Relaxed structures: P-3m1 La2O3(01-11) on I-42d AgAlTe2(101)

5 cells of La2O3(01-11) on 3 of AgAlTe2(101), with [5-4-13] along [1-3-1]; the film is strained by −2.4% and −3.1% in the plane and +4.5% along its normal. The learned potential PET-MAD placed the film on the substrate, for up to three pairs of terminations. DFT then relaxed up to 6 Å on each side of the interface, with the rest of the substrate held and the rest of the film rigid, and the same atoms of each slab alone.

The interface (24 Ag, 24 Al, 70 La, 105 O and 48 Te atoms), relaxed in r2SCAN+rVV10:
271
Lattice="9.5066 6.7986 0 -9.5066 6.7986 0 0 0 57.6" pbc="T T F"
Te -2.223 3.923 7.262
Te 4.115 3.923 7.262
Te 0.946 10.721 7.262
Ag -0.236 2.425 8.08
Ag -3.405 9.223 8.08
Ag 2.933 9.223 8.08
Ag -6.717 5.281 8.733
Ag -0.379 5.281 8.733
Ag 5.958 5.281 8.733
Te -7.758 7.901 9.193
Te -1.42 7.901 9.193
Te 4.918 7.901 9.193
Al -3.079 3.264 9.61
Al 3.259 3.264 9.61
Al 0.09 10.063 9.61
Te -4.579 5.293 10.432
Te 1.759 5.293 10.432
Te -1.41 12.092 10.432
Al 0.016 0.611 11.111
Al -3.153 7.41 11.111
Al 3.185 7.41 11.111
Te -1.575 2.606 11.683
Te -4.743 9.405 11.683
Te 1.594 9.405 11.683
Ag -6.338 4.735 12.514
Ag 0 4.735 12.514
Ag 6.338 4.735 12.514
Te -8.051 6.804 13.215
Te -1.713 6.804 13.215
Te 4.625 6.804 13.215
Ag -6.338 8.873 13.916
Ag 0 8.873 13.916
Ag 6.338 8.873 13.916
Te -4.753 4.203 14.73
Te 1.584 4.203 14.73
Te -1.584 11.002 14.73
Al -3.169 6.212 15.318
Al 3.169 6.212 15.318
Al 0 13.011 15.318
Te -1.456 1.482 16.019
Te -4.625 8.281 16.019
Te 1.713 8.281 16.019
Al 0 3.551 16.72
Al -3.169 10.35 16.72
Al 3.169 10.35 16.72
Te -1.584 5.56 17.307
Te 4.753 5.56 17.307
Te 1.584 12.359 17.307
Ag -6.338 7.689 18.121
Ag 0 7.689 18.121
Ag 6.338 7.689 18.121
Te 1.456 2.959 18.822
Te -1.713 9.758 18.822
Te 4.625 9.758 18.822
Ag -3.169 5.028 19.523
Ag 3.169 5.028 19.523
Ag 0 11.827 19.523
Te -4.753 7.157 20.338
Te 1.584 7.157 20.338
Te 7.922 7.157 20.338
Al 0 2.368 20.925
Al -3.169 9.166 20.925
Al 3.169 9.166 20.925
Te -1.456 4.436 21.626
Te 4.882 4.436 21.626
Te 1.713 11.235 21.626
Al -6.338 6.505 22.327
Al 0 6.505 22.327
Al 6.338 6.505 22.327
Te 1.584 1.716 22.914
Te -1.584 8.514 22.914
Te 4.753 8.514 22.914
Ag -3.261 3.907 23.681
Ag 3.27 3.773 23.836
Ag 0.076 10.594 23.791
Te 7.737 5.805 24.418
Te -4.887 5.995 24.417
Te 1.553 5.96 24.354
Ag -0.001 1.032 25.072
Ag -3.167 8.079 25.176
Ag 3.403 7.893 25.273
Te -1.493 3.293 25.718
Te 1.714 9.995 25.961
Te -4.847 10.044 26.215
Al -0.09 5.426 26.29
Al -6.314 5.294 26.497
Al 6.289 5.303 26.55
Te -7.953 7.206 27.279
Te -1.491 7.378 27.312
Te 5.052 7.418 27.48
Al -2.794 2.727 27.894
Al 2.771 2.612 28.031
Al 0.122 9.368 27.951
Te -4.405 4.917 28.226
Te 1.43 4.844 28.294
Te -1.39 11.53 28.327
O -1.843 2.48 29.331
O 0.745 9.061 29.564
O 2.896 2.257 29.74
O -3.081 8.877 30.264
O 4.53 8.873 30.432
La 0.795 0.922 30.741
La 2.623 7.761 30.707
La -4.886 7.66 30.761
La 6.43 7.711 30.791
La -1.166 7.801 30.825
La -1.197 4.286 30.874
La 0.718 11.097 31.057
O 4.505 5.895 31.242
O -7.016 6.088 31.215
La 2.633 4.25 31.294
O -2.906 5.982 31.295
O 0.625 6.045 31.345
O 8.499 6.226 31.305
La -3.131 10.926 31.256
La -4.942 4.114 31.37
O 0.61 3.03 31.709
O -2.864 3.074 31.935
O -5.06 9.798 31.946
O 2.456 9.895 31.865
O -1.054 9.955 31.907
O 2.636 7.39 33.034
O 0.782 0.655 33.074
O -4.951 7.301 33.087
O 6.426 7.356 33.111
O -1.18 7.47 33.144
O -4.973 4.324 33.838
O 2.583 4.384 33.805
La -6.9 6.216 33.83
La -3.007 6.194 33.833
La 0.696 6.228 33.82
La 4.525 6.223 33.819
La 8.385 6.222 33.797
O -3.091 11.162 33.829
O 0.747 11.26 33.991
O -1.137 4.427 34.111
La 0.705 2.683 34.209
La 2.61 9.442 34.231
La -3.034 2.638 34.264
La -4.973 9.408 34.256
La -1.16 9.498 34.279
O -1.143 1.496 35.045
O 4.525 8.323 35.05
O -6.89 8.334 35.054
O -3.067 8.331 35.066
O 0.737 8.336 35.063
O -6.873 5.65 36.168
O -3.071 5.65 36.168
O 0.732 5.65 36.168
O 4.535 5.65 36.168
O -1.169 12.449 36.168
La -4.971 4.484 36.958
La -1.168 4.484 36.958
La 2.635 4.484 36.958
La -3.07 11.282 36.958
La 0.733 11.282 36.958
O -3.07 2.716 37.149
O 0.733 2.716 37.149
O -4.971 9.515 37.149
O -1.168 9.515 37.149
O 2.634 9.515 37.149
La -1.166 0.948 37.341
La -6.87 7.747 37.341
La -3.067 7.747 37.341
La 0.735 7.747 37.341
La 4.538 7.747 37.341
O -8.771 6.582 38.133
O -4.969 6.582 38.133
O -1.166 6.582 38.133
O 2.637 6.582 38.133
O 6.439 6.582 38.133
O -4.972 4.031 39.268
O -1.169 4.031 39.268
O 2.633 4.031 39.268
O -3.071 10.829 39.268
O 0.732 10.829 39.268
La -3.07 2.864 40.058
La 0.733 2.864 40.058
La -4.971 9.663 40.058
La -1.168 9.663 40.058
La 2.635 9.663 40.058
O -1.168 1.097 40.249
O -6.872 7.895 40.249
O -3.07 7.895 40.249
O 0.733 7.895 40.249
O 4.536 7.895 40.249
La -4.969 6.127 40.441
La -1.166 6.127 40.441
La 2.636 6.127 40.441
La 6.439 6.127 40.441
La 0.735 12.926 40.441
O -6.87 4.963 41.233
O -3.067 4.963 41.233
O 0.735 4.963 41.233
O 4.538 4.963 41.233
O -1.166 11.761 41.233
O -3.071 2.411 42.368
O 0.732 2.411 42.368
O -4.972 9.21 42.368
O -1.169 9.21 42.368
O 2.633 9.21 42.368
La -1.168 1.245 43.157
La -6.872 8.043 43.157
La -3.069 8.043 43.157
La 0.733 8.043 43.157
La 4.536 8.043 43.157
O -8.774 6.276 43.349
O -4.971 6.276 43.349
O -1.168 6.276 43.349
O 2.634 6.276 43.349
O 6.437 6.276 43.349
La -3.067 4.508 43.541
La 0.735 4.508 43.541
La 4.538 4.508 43.541
La -1.166 11.306 43.541
La 2.637 11.306 43.541
O -1.166 3.343 44.333
O 2.637 3.343 44.333
O -3.067 10.142 44.333
O 0.735 10.142 44.333
O 4.538 10.142 44.333
O -6.875 7.53 45.439
O -3.072 7.53 45.439
O 0.731 7.53 45.439
O 4.533 7.53 45.439
O 8.336 7.53 45.439
La -8.776 6.381 46.192
La -4.974 6.381 46.192
La -1.171 6.381 46.192
La 2.632 6.381 46.192
La 6.434 6.381 46.192
O -3.071 4.625 46.543
O 0.732 4.625 46.543
O 4.535 4.625 46.543
O -1.169 11.424 46.543
O 2.633 11.424 46.543
La -1.17 2.828 46.672
La 2.633 2.828 46.672
La -3.071 9.627 46.672
La 0.731 9.627 46.672
La 4.534 9.627 46.672
O 0.733 1.653 47.39
O -4.971 8.452 47.39
O -1.168 8.452 47.39
O 2.634 8.452 47.39
O 6.437 8.452 47.39
O -4.973 5.942 48.467
O -1.17 5.942 48.467
O 2.632 5.942 48.467
O 6.435 5.942 48.467
O 0.731 12.741 48.467
La -3.072 4.812 49.2
La 0.73 4.812 49.2
La 4.533 4.812 49.2
La -1.171 11.611 49.2
La 2.632 11.611 49.2
O -1.174 3.091 49.318
O 2.629 3.091 49.318
O -3.075 9.89 49.318
O 0.728 9.89 49.318
O 4.53 9.89 49.318
La 0.732 1.184 49.702
La -4.972 7.982 49.702
La -1.169 7.982 49.702
La 2.633 7.983 49.702
La 6.436 7.982 49.702
O -6.873 6.808 50.371
O -3.07 6.808 50.371
O 0.732 6.808 50.371
O 4.535 6.808 50.371
O 8.338 6.808 50.371

The strained slab of P-3m1 La2O3(01-11) alone (70 La and 105 O atoms), relaxed in r2SCAN+rVV10:
175
Lattice="9.5066 6.7986 0 -9.5066 6.7986 0 0 0 33.6" pbc="T T F"
O -1.173 2.26 6.638
O 2.629 2.259 6.64
O -3.075 9.058 6.638
O 0.728 9.058 6.638
O 4.53 9.057 6.64
La 0.727 1.103 7.327
La -4.976 7.901 7.328
La -1.173 7.902 7.327
La 2.629 7.901 7.328
La 6.432 7.901 7.328
O -6.877 5.99 7.695
O -3.076 5.991 7.695
O 0.728 5.991 7.694
O 4.53 5.99 7.695
O 8.333 5.991 7.694
La -4.977 4.266 7.819
La -1.174 4.267 7.816
La 2.629 4.266 7.819
La -3.075 11.065 7.816
La 0.728 11.066 7.817
O -3.074 3.14 8.554
O 0.726 3.14 8.554
O -4.975 9.938 8.554
O -1.174 9.939 8.553
O 2.628 9.938 8.554
O 0.728 0.606 9.638
O -4.976 7.404 9.639
O -1.173 7.404 9.638
O 2.629 7.404 9.639
O 6.432 7.405 9.639
La -6.878 6.241 10.369
La -3.074 6.24 10.369
La 0.727 6.24 10.369
La 4.531 6.241 10.369
La 8.333 6.24 10.369
O -4.977 4.439 10.489
O -1.174 4.44 10.493
O 2.629 4.438 10.49
O -3.075 11.238 10.492
O 0.728 11.238 10.492
La -3.074 2.68 10.843
La 0.728 2.68 10.843
La -4.976 9.479 10.843
La -1.173 9.479 10.842
La 2.629 9.479 10.843
O -1.173 1.54 11.616
O -6.878 8.339 11.616
O -3.074 8.339 11.616
O 0.728 8.339 11.616
O 4.531 8.339 11.616
O -6.879 5.701 12.722
O -3.076 5.701 12.722
O 0.727 5.701 12.722
O 4.529 5.701 12.722
O -1.175 12.5 12.722
La -4.976 4.535 13.512
La -1.174 4.535 13.512
La 2.629 4.535 13.512
La -3.075 11.333 13.512
La 0.728 11.333 13.512
O -3.075 2.767 13.703
O 0.728 2.767 13.703
O -4.976 9.566 13.703
O -1.174 9.566 13.703
O 2.629 9.566 13.703
La -1.171 0.999 13.895
La -6.875 7.798 13.895
La -3.073 7.798 13.895
La 0.73 7.798 13.895
La 4.532 7.798 13.895
O -8.777 6.633 14.687
O -4.974 6.633 14.687
O -1.171 6.633 14.687
O 2.631 6.633 14.687
O 6.434 6.633 14.687
O -4.977 4.082 15.822
O -1.175 4.082 15.822
O 2.628 4.082 15.822
O -3.076 10.88 15.822
O 0.727 10.88 15.822
La -3.075 2.915 16.611
La 0.728 2.915 16.611
La -4.976 9.714 16.611
La -1.174 9.714 16.611
La 2.629 9.714 16.611
O -1.174 1.148 16.803
O -6.878 7.946 16.803
O -3.075 7.946 16.803
O 0.728 7.946 16.803
O 4.53 7.946 16.803
La -4.974 6.178 16.995
La -1.172 6.178 16.995
La 2.631 6.178 16.995
La 6.434 6.178 16.995
La 0.73 12.977 16.995
O -6.875 5.013 17.787
O -3.073 5.014 17.787
O 0.73 5.013 17.787
O 4.533 5.013 17.787
O -1.171 11.812 17.787
O -3.076 2.462 18.922
O 0.727 2.462 18.922
O -4.977 9.261 18.922
O -1.175 9.261 18.922
O 2.628 9.261 18.922
La -1.174 1.296 19.711
La -6.878 8.094 19.711
La -3.075 8.094 19.711
La 0.728 8.094 19.711
La 4.53 8.094 19.711
O -8.779 6.327 19.902
O -4.976 6.327 19.902
O -1.174 6.327 19.902
O 2.629 6.327 19.902
O 6.432 6.327 19.902
La -3.073 4.559 20.095
La 0.73 4.559 20.095
La 4.532 4.559 20.095
La -1.171 11.357 20.095
La 2.631 11.357 20.095
O -1.171 3.394 20.887
O 2.631 3.394 20.887
O -3.073 10.193 20.887
O 0.73 10.193 20.887
O 4.533 10.193 20.887
O -6.88 7.581 21.993
O -3.078 7.581 21.993
O 0.725 7.581 21.993
O 4.528 7.581 21.993
O 8.33 7.581 21.993
La -8.782 6.432 22.746
La -4.979 6.432 22.746
La -1.177 6.432 22.746
La 2.626 6.432 22.746
La 6.429 6.432 22.746
O -3.076 4.676 23.097
O 0.727 4.676 23.097
O 4.529 4.676 23.097
O -1.175 11.475 23.097
O 2.628 11.475 23.097
La -1.175 2.879 23.226
La 2.627 2.879 23.226
La -3.076 9.678 23.226
La 0.726 9.678 23.226
La 4.529 9.678 23.226
O 0.727 1.704 23.944
O -4.977 8.503 23.944
O -1.174 8.503 23.944
O 2.629 8.503 23.944
O 6.431 8.503 23.944
O -4.979 5.993 25.02
O -1.176 5.993 25.02
O 2.627 5.993 25.02
O 6.429 5.993 25.02
O 0.726 12.792 25.02
La -3.078 4.863 25.754
La 0.725 4.863 25.754
La 4.527 4.863 25.754
La -1.177 11.662 25.754
La 2.626 11.662 25.754
O -1.179 3.142 25.872
O 2.624 3.142 25.872
O -3.08 9.941 25.872
O 0.722 9.941 25.872
O 4.525 9.941 25.872
La 0.726 1.235 26.256
La -4.978 8.033 26.256
La -1.175 8.033 26.256
La 2.628 8.033 26.256
La 6.43 8.033 26.256
O -6.878 6.858 26.924
O -3.076 6.858 26.924
O 0.727 6.858 26.924
O 4.529 6.858 26.924
O 8.332 6.858 26.924

The interface (24 Ag, 24 Al, 70 La, 105 O and 48 Te atoms), relaxed in r2SCAN+rVV10:
271
Lattice="9.5066 6.7986 0 -9.5066 6.7986 0 0 0 57.6" pbc="T T F"
Te -7.851 7.977 7.249
Te -1.513 7.977 7.249
Te 4.825 7.977 7.249
Te -4.704 5.383 8.207
Te 1.634 5.383 8.207
Te -1.535 12.182 8.207
Al -3.585 3.091 8.5
Al 2.753 3.091 8.5
Al -0.416 9.89 8.5
Al 0.004 0.51 9.125
Al -3.165 7.308 9.125
Al 3.173 7.308 9.125
Te -1.454 2.64 9.855
Te -4.623 9.439 9.855
Te 1.715 9.439 9.855
Ag -6.191 4.862 10.503
Ag 0.147 4.862 10.503
Ag 6.484 4.862 10.503
Te -8.073 6.777 11.275
Te -1.735 6.777 11.275
Te 4.602 6.777 11.275
Ag -6.358 8.859 11.954
Ag -0.02 8.859 11.954
Ag 6.318 8.859 11.954
Te -4.753 4.203 12.796
Te 1.584 4.203 12.796
Te -1.584 11.002 12.796
Al -3.169 6.212 13.384
Al 3.169 6.212 13.384
Al 0 13.011 13.384
Te -1.456 1.482 14.085
Te -4.625 8.281 14.085
Te 1.713 8.281 14.085
Al 0 3.551 14.785
Al -3.169 10.35 14.785
Al 3.169 10.35 14.785
Te -1.584 5.56 15.373
Te 4.753 5.56 15.373
Te 1.584 12.359 15.373
Ag -6.338 7.689 16.187
Ag 0 7.689 16.187
Ag 6.338 7.689 16.187
Te 1.456 2.959 16.888
Te -1.713 9.758 16.888
Te 4.625 9.758 16.888
Ag -3.169 5.028 17.589
Ag 3.169 5.028 17.589
Ag 0 11.827 17.589
Te -4.753 7.157 18.404
Te 1.584 7.157 18.404
Te 7.922 7.157 18.404
Al 0 2.368 18.991
Al -3.169 9.166 18.991
Al 3.169 9.166 18.991
Te -1.456 4.436 19.692
Te 4.882 4.436 19.692
Te 1.713 11.235 19.692
Al -6.338 6.505 20.392
Al 0 6.505 20.392
Al 6.338 6.505 20.392
Te 1.584 1.716 20.98
Te -1.584 8.514 20.98
Te 4.753 8.514 20.98
Ag -3.169 3.845 21.794
Ag 3.169 3.845 21.794
Ag 0 10.643 21.794
Te -4.882 5.913 22.495
Te 1.456 5.913 22.495
Te 7.794 5.913 22.495
Ag 0 1.184 23.196
Ag -3.169 7.982 23.196
Ag 3.169 7.982 23.196
Te -4.739 10.113 23.948
Te -1.56 3.332 23.971
Te 1.534 10.093 23.999
Al -6.358 5.292 24.573
Al 0.035 5.313 24.618
Al 6.32 5.317 24.574
Te -7.745 7.401 25.309
Te 4.911 7.418 25.317
Te -1.521 7.292 25.443
Al 3.332 2.608 26.029
Al -3.133 2.709 25.968
Al -0.058 9.45 25.991
Te -4.727 4.724 26.519
Te 1.707 4.66 26.538
Te -1.656 11.513 26.599
Ag -0.346 0.29 26.989
Ag 2.739 7.2 26.966
Ag -2.751 6.441 27.786
Te -4.694 8.794 28.005
Ag 5.548 4.685 28.137
Ag 2.569 11.265 28.102
Te -1.847 2.236 28.159
Te 1.079 8.962 28.241
Ag -0.415 4.542 28.364
O 4.594 5.599 29.902
O -2.974 5.683 29.871
O -6.823 5.585 30.026
O 0.737 5.565 30.027
O -1.111 12.429 30.115
La -4.927 6.774 30.745
La -8.732 6.762 30.811
La -1.1 6.832 30.843
La 2.683 6.751 30.759
La 6.495 6.784 30.766
La 4.574 3.517 31.196
La -2.993 3.564 31.152
O 4.579 8.598 31.208
La -1.121 10.39 31.237
O -1.088 1.818 31.336
La 0.773 3.539 31.33
O -6.874 8.607 31.286
O -2.974 8.594 31.261
La 2.701 10.323 31.315
O 0.797 8.549 31.385
O -4.856 4.693 31.904
O 2.719 4.711 31.918
O 6.439 4.683 31.926
O -1.181 4.727 31.956
O 0.801 11.487 31.97
O -8.724 7.169 33.135
O -4.92 7.184 33.073
O 2.712 7.174 33.091
O 6.484 7.173 33.092
O -1.123 7.182 33.157
La -1.134 1.554 33.835
O 0.786 3.394 33.847
La -6.813 8.347 33.833
La 0.793 8.347 33.835
La -3.026 8.373 33.827
La 4.607 8.36 33.829
O -3.023 3.361 33.935
O 4.575 3.363 33.907
O -1.13 10.188 33.874
O 2.719 10.18 33.862
La -4.903 5.123 34.258
La -1.131 5.119 34.298
La 2.703 5.125 34.27
La 6.482 5.113 34.262
La 0.78 11.917 34.296
O -6.807 6.242 35.078
O 0.796 6.236 35.081
O 8.378 6.244 35.082
O -3.03 6.262 35.08
O 4.594 6.257 35.078
O -1.117 2.137 36.188
O 2.686 2.137 36.188
O -3.018 8.935 36.188
O 0.785 8.935 36.188
O 4.587 8.935 36.188
La -3.017 3.303 36.977
La 0.786 3.303 36.977
La 4.588 3.303 36.977
La -1.116 10.102 36.977
La 2.687 10.102 36.977
O -4.918 5.071 37.169
O -1.116 5.071 37.169
O 2.687 5.071 37.169
O 6.489 5.071 37.169
O 0.785 11.869 37.169
La -6.818 6.839 37.361
La -3.015 6.839 37.361
La 0.788 6.839 37.361
La 4.59 6.839 37.361
La 8.393 6.839 37.361
O 0.788 1.205 38.152
O -4.916 8.004 38.152
O -1.113 8.004 38.152
O 2.689 8.004 38.152
O 6.492 8.004 38.152
O -3.018 3.756 39.287
O 0.785 3.756 39.287
O 4.587 3.756 39.287
O -1.117 10.555 39.287
O 2.686 10.555 39.287
La -4.918 4.923 40.077
La -1.116 4.923 40.077
La 2.687 4.923 40.077
La 6.49 4.923 40.077
La 0.786 11.722 40.077
O -6.82 6.69 40.268
O -3.017 6.69 40.268
O 0.785 6.69 40.268
O 4.588 6.69 40.268
O 8.391 6.69 40.268
La 0.788 1.66 40.46
La -4.916 8.458 40.46
La -1.114 8.458 40.46
La 2.689 8.458 40.46
La 6.492 8.458 40.46
O -1.113 2.824 41.252
O 2.689 2.824 41.252
O -3.015 9.623 41.252
O 0.788 9.623 41.252
O 4.591 9.623 41.252
O -4.919 5.376 42.387
O -1.117 5.376 42.387
O 2.686 5.376 42.387
O 6.489 5.376 42.387
O 0.785 12.174 42.387
La -6.82 6.542 43.176
La -3.017 6.542 43.176
La 0.786 6.542 43.176
La 4.588 6.542 43.176
La 8.391 6.542 43.176
O 0.785 1.511 43.368
O -4.918 8.31 43.368
O -1.116 8.31 43.368
O 2.687 8.31 43.368
O 6.489 8.31 43.368
La -1.114 3.279 43.56
La 2.689 3.279 43.56
La -3.015 10.078 43.56
La 0.788 10.078 43.56
La 4.59 10.078 43.56
O -3.015 4.444 44.352
O 0.788 4.444 44.352
O 4.591 4.444 44.352
O -1.113 11.242 44.352
O 2.689 11.242 44.352
O -6.822 7.056 45.459
O -3.02 7.056 45.459
O 0.783 7.056 45.459
O 4.586 7.056 45.459
O 8.388 7.056 45.459
La 0.783 1.406 46.211
La -4.921 8.205 46.211
La -1.119 8.205 46.211
La 2.684 8.205 46.211
La 6.487 8.205 46.211
O -1.117 3.162 46.563
O 2.686 3.162 46.563
O -3.018 9.96 46.563
O 0.785 9.96 46.563
O 4.587 9.96 46.563
La -6.821 4.959 46.692
La -3.019 4.959 46.692
La 0.784 4.959 46.692
La 4.587 4.959 46.692
La -1.117 11.757 46.692
O -4.918 6.133 47.409
O -1.116 6.134 47.409
O 2.687 6.133 47.409
O 6.489 6.133 47.409
O 0.785 12.932 47.409
O 0.783 1.845 48.486
O -4.921 8.643 48.486
O -1.118 8.643 48.486
O 2.685 8.643 48.486
O 6.487 8.643 48.486
La -1.119 2.975 49.219
La 2.684 2.975 49.219
La -3.02 9.773 49.219
La 0.783 9.773 49.219
La 4.585 9.773 49.219
O -3.022 4.696 49.337
O 0.78 4.696 49.337
O 4.583 4.696 49.337
O -1.121 11.495 49.337
O 2.682 11.495 49.337
La -8.722 6.603 49.721
La -4.92 6.603 49.721
La -1.117 6.603 49.721
La 2.686 6.603 49.721
La 6.488 6.603 49.721
O -1.117 0.98 50.39
O -6.821 7.778 50.39
O -3.018 7.778 50.39
O 0.785 7.778 50.39
O 4.588 7.778 50.39
